Relaxed structures: Pnma Pt2Ge3(100) on P42/nmc HfO2(101)

1 cell of Pt2Ge3(100) on 1 of HfO2(101), with [010] along [010]; the film is strained by +3.8% and +1.0% in the plane and −2.0% along its normal. The learned potential PET-MAD placed the film on the substrate, for up to three pairs of terminations. DFT then relaxed up to 6 Å on each side of the interface, with the rest of the substrate held and the rest of the film rigid, and the same atoms of each slab alone.

The interface (12 Ge, 14 Hf, 28 O and 8 Pt atoms), relaxed in r2SCAN+rVV10:
62
Lattice="3.5642 0 0 0 6.265 0 0 0 50.4" pbc="T T F"
O 1.766 5.683 7.332
O 0 2.238 7.535
Hf 1.776 1.302 8.166
Hf 0.012 4.524 8.262
O 1.786 3.644 8.847
O 3.558 0.114 9.091
O 1.778 1.509 10.233
O 0.002 4.261 10.496
Hf 0.001 0.277 11.136
Hf 1.781 3.38 11.092
O 1.782 5.679 11.719
O 0 2.149 11.986
O 1.782 3.565 13.176
O 0 0.022 13.46
Hf 0 2.3 14.051
Hf 1.782 5.433 14.051
O 1.782 1.446 14.642
O 0 4.168 14.926
O 1.782 5.593 16.107
O 0 2.05 16.391
Hf 1.782 1.196 16.982
Hf 0 4.328 16.982
O 1.782 3.474 17.573
O 0 6.196 17.857
O 1.782 1.356 19.038
O 0 4.077 19.323
Hf 0 0.091 19.913
Hf 1.782 3.223 19.913
O 1.782 5.502 20.504
O 0 1.959 20.788
O 1.817 3.405 21.97
O 3.55 6.073 22.267
Hf 3.512 2.078 22.832
Hf 1.768 5.258 22.878
O 1.736 1.252 23.391
O 0.059 3.935 23.758
O 1.915 5.449 24.948
O 3.482 1.669 25.269
Hf 3.469 4.066 25.757
Hf 1.666 0.973 25.948
O 1.7 3.207 26.237
O 0.268 5.702 27.001
Ge 2.134 1.849 28.536
Ge 0.334 5.308 28.961
Pt 2.124 3.881 30.035
Pt 0.348 1.29 30.113
Ge 2.125 6.044 31.358
Ge 0.342 3.163 31.868
Pt 0.343 0.768 32.886
Ge 0.341 4.734 33.852
Ge 2.125 1.605 34.407
Pt 2.124 3.921 35.394
Ge 2.127 0.052 36.368
Ge 0.344 3.042 37.003
Pt 0.344 0.735 38.026
Pt 2.126 4.505 38.255
Ge 2.127 2.189 39.248
Ge 0.344 5.183 39.902
Pt 0.34 1.302 40.903
Ge 0.345 3.603 41.85
Ge 2.123 0.533 42.446
Pt 2.126 4.524 43.128

The strained slab of Pnma Pt2Ge3(100) alone (12 Ge and 8 Pt atoms), relaxed in r2SCAN+rVV10:
20
Lattice="3.5642 0 0 0 6.265 0 0 0 28" pbc="T T F"
Ge 2.133 2.06 6.572
Ge 0.35 5.268 7.4
Pt 0.351 1.419 8.25
Pt 2.132 3.835 8.43
Ge 2.132 6.161 9.538
Ge 0.35 3.13 10.159
Pt 0.35 0.785 11.141
Ge 0.348 4.76 12.098
Ge 2.132 1.631 12.652
Pt 2.131 3.947 13.639
Ge 2.134 0.078 14.613
Ge 0.351 3.068 15.249
Pt 0.351 0.761 16.272
Pt 2.133 4.532 16.501
Ge 2.134 2.215 17.494
Ge 0.352 5.209 18.148
Pt 0.347 1.328 19.148
Ge 0.352 3.629 20.096
Ge 2.13 0.559 20.692
Pt 2.134 4.551 21.374

The strained slab of Pnma Pt2Ge3(100) alone (12 Ge and 8 Pt atoms), relaxed in r2SCAN+rVV10:
20
Lattice="3.5642 0 0 0 6.265 0 0 0 28" pbc="T T F"
Pt 3.515 1.149 6.601
Ge 3.515 3.422 7.29
Ge 1.733 0.233 7.908
Pt 1.733 4.201 8.852
Ge 1.733 1.83 9.844
Ge 3.515 5.121 10.483
Pt 3.515 1.166 11.516
Pt 1.733 3.647 11.725
Ge 1.732 5.956 12.748
Ge 3.515 2.962 13.384
Pt 3.513 0.57 14.357
Ge 3.516 4.516 15.342
Ge 1.732 1.384 15.902
Pt 1.732 3.695 16.872
Ge 1.733 6.073 17.86
Ge 3.519 2.812 18.49
Pt 3.517 0.522 19.567
Pt 1.741 4.319 19.72
Ge 1.737 1.932 20.67
Ge 3.523 4.99 21.372
